Relaxed surfaces of Zn2MgS3 (Fdd2)

Miller indices refer to the conventional cell with roughly a = 7.8 Å, b = 23.3 Å, c = 11.0 Å. A slab's termination, or an adsorbate's site, needn't be the most stable one. Unless it was free, the lattice is the bulk crystal's, which may come from another functional.

A (010) slab (4 Mg, 12 S and 8 Zn atoms), relaxed in r2SCAN with the first 8 atoms held:
24
Lattice="6.7055 0 0 -2.2242 6.3258 0 0 0 24.1588" pbc="T T F"
S 5.644 0.823 11.147
Zn -1.114 3.169 11.11
Mg 3.343 0.004 11.179
S 1.097 3.904 11.174
S 4.431 3.981 12.979
Zn 6.699 0.005 13.074
Zn 2.23 3.17 13.074
S 2.195 0.826 13.168
S 1.107 3.96 7.076
S 5.6 0.78 7.23
Zn -0.828 2.982 7.692
Zn 1.388 6.113 7.669
Zn 6.672 0.027 9.146
Mg 2.213 3.176 9.09
S 2.19 0.756 9.162
S 4.503 4.001 9.206
S 5.559 0.733 14.998
Mg 5.559 3.178 15.033
S 1.129 4.015 14.952
Zn 3.313 0.024 15.103
Zn -1.936 6.091 16.503
Mg 2.445 3.008 16.675
S 2.267 0.677 17.061
S 4.564 3.946 17.104

A (100) slab (12 Mg, 36 S and 24 Zn atoms), relaxed in r2SCAN:
72
Lattice="10.9433 0 0 -5.4716 11.6389 0 0 0 24.1264" pbc="T T F"
S -1.41 7.735 7.018
S 4.114 0.121 7.131
S -1.338 3.944 7.103
S 4.039 3.91 7.072
S 4.227 11.514 7.11
S 4.114 7.712 7.164
Mg -2.554 9.743 7.517
Mg 8.521 1.885 7.565
Zn -2.419 5.841 7.648
Zn 3.002 2.006 7.659
Zn 3.024 5.809 7.711
Zn 3.095 9.657 7.671
Zn -0.089 3.873 9.041
Mg -0.072 7.743 9.026
Zn 5.389 0.01 9.054
S 1.251 1.939 9.127
Mg 5.43 3.906 9.063
Zn 5.412 7.763 9.087
S 1.304 9.75 9.083
Zn 5.408 11.622 9.097
S 6.779 1.887 9.21
S 1.318 5.748 9.224
S 6.831 5.895 9.191
S -4.207 9.699 9.258
S -1.465 3.885 10.997
S 4.028 7.718 11.007
S 9.553 0.081 11.068
Mg 2.673 1.9 11.138
Zn 8.136 1.959 11.13
S 4.051 3.918 11.103
Zn 8.155 5.818 11.144
S -1.441 7.749 11.107
Zn -2.787 9.674 11.146
Mg 2.652 9.733 11.129
S -1.371 11.551 11.055
Zn 2.679 5.816 11.151
Zn 5.419 -0.001 12.982
S 6.767 1.929 13.019
Mg -0.084 3.914 12.997
Zn 5.42 3.855 12.981
Mg 5.409 7.72 12.989
Zn -0.071 7.779 12.997
S -4.156 9.738 13.023
Zn 5.415 11.635 12.975
S 1.292 1.898 13.119
S 6.836 5.732 13.071
S 1.346 5.9 13.058
S 1.271 9.704 13.129
S 4.096 0.076 14.935
S 4 3.879 14.868
S -1.429 7.706 14.917
S 4.054 11.567 14.903
Zn 2.676 1.944 15.039
S -1.432 3.931 15.043
Zn 2.672 5.803 15.029
S 3.986 7.758 14.999
Mg 8.135 1.923 15.1
Zn 8.125 5.829 15.072
Mg -2.778 9.726 15.064
Zn 2.647 9.693 15.085
Zn -5.184 11.629 16.415
Zn 5.789 0.022 16.478
Zn 0.36 3.837 16.455
Zn 5.738 7.825 16.467
Mg 5.653 3.924 16.61
Mg 0.314 7.704 16.561
S 1.378 1.892 16.963
S 1.491 5.695 17.017
S 6.85 5.94 16.996
S 1.398 9.764 17.023
S 6.798 1.916 17.109
S -4.169 9.73 17.054

A (010) slab (4 Mg, 12 S and 8 Zn atoms), relaxed in r2SCAN:
24
Lattice="6.7055 0 0 -2.2242 6.3258 0 0 0 24.0661" pbc="T T F"
S 2.301 0.821 7.056
S 4.475 3.882 7.103
Zn 2.488 2.982 7.63
Mg -2.033 6.197 7.565
Zn 3.281 0.054 9.001
Zn 5.519 3.212 9.051
S 1.033 4.021 9.058
S 5.479 0.863 9.228
S 2.152 0.781 10.961
S 4.476 4.024 11.032
Zn 6.641 0.05 11.116
Mg 2.162 3.213 11.083
Zn 5.529 3.213 12.95
Mg 3.275 0.05 12.983
S 5.588 0.861 13.034
S 1.04 3.944 13.105
S 4.366 4.026 14.838
Zn 6.632 0.049 15.015
S 2.145 0.858 15.008
Zn 2.169 3.217 15.065
Zn 1.376 6.145 16.436
Mg -0.921 3.034 16.501
S 5.587 0.719 16.963
S 1.189 3.984 17.01

A (132) slab (24 Mg, 72 S and 48 Zn atoms), relaxed in r2SCAN with the first 48 atoms held:
144
Lattice="16.4391 0 0 5.4986 15.5065 0 0 0 24.1447" pbc="T T F"
S 1.384 3.818 11.033
S 17.839 15.44 11.038
Mg 6.411 0.616 11.092
Zn 2.789 1.934 11.115
S 5.028 2.63 11.104
Zn 15.559 3.211 11.108
Zn 11.94 4.527 11.131
Zn 8.273 5.81 11.115
Mg 4.656 7.122 11.138
S 7.002 7.789 11.128
Zn 17.423 8.411 11.127
S 3.227 9.103 11.116
Zn 13.761 9.686 11.112
S 16.017 10.27 11.134
Mg 10.139 11.003 11.135
S 12.489 11.658 11.132
Mg 6.423 12.25 11.09
S 8.744 12.987 11.117
Zn 19.245 13.562 11.112
S 21.475 14.24 11.078
Zn 15.571 14.848 11.104
S 8.756 1.264 11.174
S 14.209 5.13 11.174
S 10.54 6.41 11.162
Mg 12.808 1.266 13.026
Zn 9.19 2.578 13.049
S 11.42 3.256 13.014
Zn 5.516 3.864 13.04
S 7.784 4.456 12.975
Mg 1.854 5.138 13.029
S 16.911 7.152 13.041
Zn 11.002 7.734 13.045
S 13.267 8.34 12.97
Zn 9.204 14.208 13.049
Mg 0.084 0.019 13.072
S 2.434 0.674 13.069
S 15.128 2.003 13.054
S 4.2 5.787 13.11
Zn 14.672 6.456 13.052
Zn 7.384 9.049 13.068
S 9.653 9.652 13.111
Zn 3.717 10.333 13.052
S 5.983 10.932 13.099
Mg 16.539 11.645 13.074
S 18.885 12.311 13.064
Zn 12.867 12.933 13.064
S 15.11 13.626 13.053
S 11.461 14.792 13.07
S 12.344 0.124 7.148
S 8.741 1.304 7.108
S 1.458 3.999 7.093
S 14.128 5.24 7.086
S 10.512 6.388 7.101
S 6.98 7.804 7.142
S 19.609 9.169 7.149
S 15.998 10.31 7.094
S 5.223 2.644 7.17
S 12.397 11.691 7.185
S 8.765 12.987 7.18
S 5.245 14.307 7.155
Mg 15.633 3.481 7.528
Mg 4.679 7.375 7.521
Mg 2.934 2.226 7.586
Mg 19.392 13.889 7.593
Zn 6.603 0.942 7.668
Zn 12.012 4.817 7.672
Zn 8.362 6.12 7.681
Zn 17.474 8.721 7.703
Zn 13.846 10.038 7.683
Zn 10.227 11.351 7.696
Zn 6.607 12.594 7.695
Zn 15.697 15.215 7.693
Zn 12.826 1.245 9.118
Mg 9.193 2.58 9.127
Zn 5.513 3.849 9.125
Zn 1.866 5.104 9.08
Mg 14.66 6.447 9.115
Mg 10.958 7.709 9.084
Zn 7.348 9.002 9.085
S 9.583 9.712 9.141
Zn 3.674 10.298 9.104
S 5.958 10.904 9.099
Mg 16.471 11.591 9.102
Zn 12.835 12.898 9.121
Zn 9.173 14.192 9.123
S 11.449 14.795 9.104
Zn 5.556 15.474 9.137
S 2.322 0.598 9.245
S 15.095 1.861 9.225
S 11.542 3.215 9.229
S 7.754 4.552 9.219
S 4.126 5.737 9.181
S 17.018 7.08 9.226
S 13.275 8.443 9.199
S 18.815 12.24 9.227
S 15.078 13.596 9.184
S 6.866 7.755 14.948
S 3.239 8.976 14.924
S 12.359 11.64 14.943
S 8.693 12.836 14.9
S 8.789 1.278 14.959
S 5.033 2.606 14.978
Zn 15.578 3.2 15.048
S 1.401 3.792 15.011
S 14.304 5.175 14.983
Mg 8.26 5.765 15.018
S 10.581 6.51 14.994
Zn 4.625 7.072 15.049
Zn 17.413 8.355 15.037
Mg 13.758 9.642 15.038
S 16.097 10.305 15.046
Zn 10.109 10.956 15.04
S 5.074 14.156 15.036
Zn 15.583 14.832 15.045
S 17.856 15.428 15.008
Mg 6.444 0.613 15.108
Zn 2.782 1.903 15.069
Mg 11.96 4.51 15.081
Zn 6.428 12.216 15.066
Zn 19.244 13.536 15.088
Zn 0.128 0.341 16.474
Zn 12.926 1.567 16.479
Zn 9.341 2.863 16.498
Zn 5.695 4.206 16.47
Zn 14.831 6.808 16.49
Zn 11.193 8.116 16.491
Zn 16.599 12 16.488
Zn 12.952 13.234 16.469
Mg 2.03 5.436 16.634
Mg 7.53 9.37 16.592
Mg 3.79 10.635 16.582
Mg 9.246 14.412 16.626
S 2.278 0.735 17.005
S 15.094 1.976 16.962
S 7.857 4.471 17.036
S 4.324 5.904 17.031
S 16.974 7.233 17.016
S 9.816 9.806 17.03
S 18.732 12.407 17.037
S 15.115 13.619 16.964
S 11.489 3.192 17.071
S 13.341 8.382 17.071
S 6.047 11.134 17.07
S 11.523 14.832 17.112
